Relaxed crystal structures

BaIn2Bi2 (P63/mmc), relaxed in r2SCAN:
{"group": "P6_3/mmc", "cell": {"a": 4.756, "c": 19.494}, "sites": [["Ba", "2a", 0, 0, 0], ["In", "4f", "1/3", "2/3", 0.1778], ["Bi", "4f", "1/3", "2/3", 0.6165]]}

Hf2In3C (P63/mmc), relaxed in r2SCAN:
{"group": "P6_3/mmc", "cell": {"a": 3.341, "c": 24.944}, "sites": [["C", "2a", 0, 0, 0], ["Hf", "4f", "1/3", "2/3", 0.0484], ["In", "4f", "2/3", "1/3", 0.1469], ["In", "2b", 0, 0, 0.25]]}

BaIn2 (P63/mmc), relaxed in r2SCAN:
{"group": "P6_3/mmc", "cell": {"a": 5.214, "c": 8.455}, "sites": [["Ba", "2b", 0, 0, 0.25], ["In", "4f", "1/3", "2/3", 0.4549]]}

BaIn2 (P6/mmm), relaxed in r2SCAN:
{"group": "P6/mmm", "cell": {"a": 4.905, "c": 5.226}, "sites": [["Ba", "1a", 0, 0, 0], ["In", "2d", "1/3", "2/3", 0.5]]}

BaInGe (P63/mmc), relaxed in r2SCAN:
{"group": "P6_3/mmc", "cell": {"a": 4.608, "c": 20.592}, "sites": [["Ba", "2a", 0, 0, 0], ["Ba", "2b", 0, 0, 0.25], ["In", "4f", "1/3", "2/3", 0.1396], ["Ge", "4f", "1/3", "2/3", 0.6077]]}

SrInGe (P63/mmc), relaxed in r2SCAN:
{"group": "P6_3/mmc", "cell": {"a": 4.538, "c": 18.972}, "sites": [["Sr", "2a", 0, 0, 0], ["Sr", "2b", 0, 0, 0.25], ["In", "4f", "1/3", "2/3", 0.1461], ["Ge", "4f", "1/3", "2/3", 0.6054]]}

CaInGe (P63/mmc), relaxed in r2SCAN:
{"group": "P6_3/mmc", "cell": {"a": 4.464, "c": 17.605}, "sites": [["Ca", "2a", 0, 0, 0], ["Ca", "2b", 0, 0, 0.25], ["In", "4f", "1/3", "2/3", 0.1512], ["Ge", "4f", "1/3", "2/3", 0.6026]]}

SrInSi (P63/mmc), relaxed in r2SCAN:
{"group": "P6_3/mmc", "cell": {"a": 4.455, "c": 19.261}, "sites": [["Sr", "2a", 0, 0, 0], ["Sr", "2b", 0, 0, 0.25], ["In", "4f", "1/3", "2/3", 0.1416], ["Si", "4f", "1/3", "2/3", 0.6075]]}

BaSrIn2Ge2 (P63/mmc), relaxed in r2SCAN:
{"group": "P6_3/mmc", "cell": {"a": 4.615, "c": 19.234}, "sites": [["Ba", "2a", 0, 0, 0], ["Sr", "2b", 0, 0, 0.25], ["In", "4f", "1/3", "2/3", 0.1523], ["Ge", "4f", "1/3", "2/3", 0.6128]]}

BaInSn (P63/mmc), relaxed in r2SCAN:
{"group": "P6_3/mmc", "cell": {"a": 4.918, "c": 20.041}, "sites": [["Ba", "2a", 0, 0, 0], ["Ba", "2b", 0, 0, 0.25], ["In", "4f", "1/3", "2/3", 0.1535], ["Sn", "4f", "1/3", "2/3", 0.6124]]}

BaSrIn2Sn2 (P63/mmc), relaxed in r2SCAN:
{"group": "P6_3/mmc", "cell": {"a": 4.841, "c": 19.8}, "sites": [["Sr", "2a", 0, 0, 0], ["Ba", "2b", 0, 0, 0.25], ["In", "4f", "1/3", "2/3", 0.1473], ["Sn", "4f", "1/3", "2/3", 0.6051]]}
